Relaxed surfaces of TiGe2Ru3 (P-3m1)

Miller indices refer to the conventional cell with roughly a = 4.2 Å, c = 5.3 Å. A slab's termination, or an adsorbate's site, needn't be the most stable one. Unless it was free, the lattice is the bulk crystal's, which may come from another functional.

A (0001) slab (8 Ge, 12 Ru and 4 Ti atoms), relaxed in r2SCAN:
24
Lattice="4.2496 0 0 0 7.3605 0 0 0 25.2304" pbc="T T F"
Ru 0 7.357 7.743
Ge 2.125 6.068 8.278
Ge 0 2.447 8.372
Ru 2.125 1.232 9.171
Ru 0 4.883 9.151
Ti 2.125 3.651 9.855
Ti 0 0.019 10.056
Ru 0 2.453 10.994
Ru 2.125 6.129 10.99
Ge 0 4.901 11.635
Ge 2.125 1.23 11.66
Ru 2.125 3.689 12.542
Ru 0 7.352 12.688
Ge 0 2.451 13.57
Ge 2.125 6.14 13.595
Ru 2.125 1.227 14.236
Ru 0 4.912 14.24
Ti 2.125 3.662 15.174
Ti 0 0.03 15.375
Ru 0 2.449 16.06
Ru 2.125 6.158 16.08
Ge 2.125 1.233 16.858
Ge 0 4.973 16.952
Ru 2.125 3.683 17.488

A (0001) slab with C added as an adsorbate (1 C, 16 Ge, 24 Ru and 8 Ti atoms), relaxed in r2SCAN with the first 26 atoms held:
49
Lattice="4.2496 7.3605 0 -4.2496 7.3605 0 0 0 25.2304" pbc="T T F"
Ru 0 7.357 6.493
Ru 0 14.718 6.493
Ge -2.125 6.068 7.028
Ge 2.125 6.068 7.028
Ge 0 2.447 7.122
Ge 0 9.808 7.122
Ru 0 4.883 7.901
Ru -2.125 8.592 7.921
Ru 2.125 8.592 7.921
Ru 0 12.243 7.901
Ti -2.125 11.011 8.605
Ti 2.125 11.011 8.605
Ti 0 0.019 8.806
Ti 0 7.379 8.806
Ru 0 2.453 9.744
Ru -2.125 6.129 9.74
Ru 2.125 6.129 9.74
Ru 0 9.813 9.744
Ge 0 4.901 10.385
Ge -2.125 8.59 10.41
Ge 2.125 8.59 10.41
Ge 0 12.262 10.385
Ru -2.125 3.689 11.292
Ru 2.125 3.689 11.292
Ru 0 7.352 11.438
Ru 0 14.712 11.438
Ge 0 2.456 12.291
Ge -2.139 6.135 12.339
Ge 2.139 6.135 12.339
Ge 0 9.826 12.328
Ru 0 4.916 12.995
Ru -2.134 8.587 13.007
Ru 2.134 8.587 13.007
Ru 0 12.266 13.01
Ti -2.105 3.662 13.927
Ti 2.105 3.662 13.927
Ti 0 7.412 14.046
Ti 0 0.002 14.156
Ru 0 2.37 14.789
Ru -2.128 6.142 14.825
Ru 2.128 6.142 14.825
Ru 0 9.839 14.83
Ge -2.036 8.541 15.634
Ge 2.036 8.541 15.634
Ge 0 5.299 15.745
Ge 0 12.243 15.677
Ru -1.869 3.607 16.343
Ru 1.869 3.607 16.343
C 0 3.344 16.614

A (0001) slab with O added as an adsorbate (16 Ge, 1 O, 24 Ru and 8 Ti atoms), relaxed in r2SCAN with the first 26 atoms held:
49
Lattice="4.2496 7.3605 0 -4.2496 7.3605 0 0 0 25.2304" pbc="T T F"
Ru 0 7.357 6.493
Ru 0 14.718 6.493
Ge -2.125 6.068 7.028
Ge 2.125 6.068 7.028
Ge 0 2.447 7.122
Ge 0 9.808 7.122
Ru 0 4.883 7.901
Ru -2.125 8.592 7.921
Ru 2.125 8.592 7.921
Ru 0 12.243 7.901
Ti -2.125 11.011 8.605
Ti 2.125 11.011 8.605
Ti 0 0.019 8.806
Ti 0 7.379 8.806
Ru 0 2.453 9.744
Ru -2.125 6.129 9.74
Ru 2.125 6.129 9.74
Ru 0 9.813 9.744
Ge 0 4.901 10.385
Ge -2.125 8.59 10.41
Ge 2.125 8.59 10.41
Ge 0 12.262 10.385
Ru -2.125 3.689 11.292
Ru 2.125 3.689 11.292
Ru 0 7.352 11.438
Ru 0 14.712 11.438
Ge 0 2.458 12.29
Ge 0 9.812 12.319
Ge -2.128 6.144 12.354
Ge 2.128 6.144 12.354
Ru 0 12.259 12.926
Ru 0 4.93 13.031
Ru -2.12 8.583 13.002
Ru 2.12 8.583 13.002
Ti -2.12 11.042 13.927
Ti 2.12 11.042 13.927
Ti 0 0.061 14.093
Ti 0 7.346 14.126
Ru 0 2.435 14.756
Ru 0 9.807 14.82
Ru -2.132 6.129 14.86
Ru 2.132 6.129 14.86
Ge -2.093 8.634 15.59
Ge 2.093 8.634 15.59
Ge 0 5.003 15.707
O 0 13.73 15.702
Ru -2.022 3.659 16.278
Ru 2.022 3.659 16.278
Ge 0 11.935 16.261

A (0001) slab with O added as an adsorbate (16 Ge, 1 O, 24 Ru and 8 Ti atoms), relaxed in r2SCAN with the first 26 atoms held:
49
Lattice="4.2496 7.3605 0 -4.2496 7.3605 0 0 0 25.2304" pbc="T T F"
Ru 0 7.357 6.493
Ru 0 14.718 6.493
Ge -2.125 6.068 7.028
Ge 2.125 6.068 7.028
Ge 0 2.447 7.122
Ge 0 9.808 7.122
Ru 0 4.883 7.901
Ru -2.125 8.592 7.921
Ru 2.125 8.592 7.921
Ru 0 12.243 7.901
Ti -2.125 11.011 8.605
Ti 2.125 11.011 8.605
Ti 0 0.019 8.806
Ti 0 7.379 8.806
Ru 0 2.453 9.744
Ru -2.125 6.129 9.74
Ru 2.125 6.129 9.74
Ru 0 9.813 9.744
Ge 0 4.901 10.385
Ge -2.125 8.59 10.41
Ge 2.125 8.59 10.41
Ge 0 12.262 10.385
Ru -2.125 3.689 11.292
Ru 2.125 3.689 11.292
Ru 0 7.352 11.438
Ru 0 14.712 11.438
Ge -0.031 2.44 12.328
Ge -2.125 6.136 12.32
Ge 2.125 6.167 12.349
Ge 0.031 9.8 12.328
Ru -0.005 4.914 12.98
Ru -2.125 8.587 12.969
Ru 2.124 8.582 13.049
Ru 0.005 12.275 12.98
Ti -2.126 11.032 13.753
Ti 2.124 11.037 13.97
Ti 0.008 0.02 14.153
Ti -0.009 7.381 14.153
Ru 0.079 2.476 14.833
Ru -2.125 6.188 14.789
Ru -0.08 9.836 14.833
Ru 2.124 6.065 14.85
Ge -2.125 8.589 15.592
Ge 2.124 8.596 15.645
Ge -0.018 4.938 15.674
Ge 0.017 12.299 15.674
Ru 2.125 11.019 16.243
Ru -2.125 11.037 16.48
O -2.126 11.029 18.149

A (0001) slab (16 Ge, 24 Ru and 8 Ti atoms), relaxed in r2SCAN with the first 26 atoms held:
48
Lattice="4.2496 7.3605 0 -4.2496 7.3605 0 0 0 25.2304" pbc="T T F"
Ru 0 7.357 6.493
Ru 0 14.718 6.493
Ge -2.125 6.068 7.028
Ge 2.125 6.068 7.028
Ge 0 2.447 7.122
Ge 0 9.808 7.122
Ru 0 4.883 7.901
Ru -2.125 8.592 7.921
Ru 2.125 8.592 7.921
Ru 0 12.243 7.901
Ti -2.125 11.011 8.605
Ti 2.125 11.011 8.605
Ti 0 0.019 8.806
Ti 0 7.379 8.806
Ru 0 2.453 9.744
Ru -2.125 6.129 9.74
Ru 2.125 6.129 9.74
Ru 0 9.813 9.744
Ge 0 4.901 10.385
Ge -2.125 8.59 10.41
Ge 2.125 8.59 10.41
Ge 0 12.262 10.385
Ru -2.125 3.689 11.292
Ru 2.125 3.689 11.292
Ru 0 7.352 11.438
Ru 0 14.712 11.438
Ge 0 2.45 12.321
Ge -2.125 6.142 12.345
Ge 2.125 6.142 12.345
Ge 0 9.812 12.321
Ru 0 4.911 12.992
Ru -2.124 8.588 12.989
Ru 2.124 8.588 12.989
Ru 0 12.272 12.993
Ti -2.124 11.022 13.922
Ti 2.124 11.022 13.922
Ti 0 0.029 14.128
Ti 0 7.389 14.128
Ru 0 2.452 14.811
Ru -2.125 6.156 14.83
Ru 2.125 6.156 14.83
Ru 0 9.812 14.812
Ge -2.125 8.595 15.608
Ge 2.125 8.595 15.608
Ge 0 4.971 15.708
Ge 0 12.333 15.708
Ru -2.126 3.682 16.239
Ru 2.126 3.682 16.239
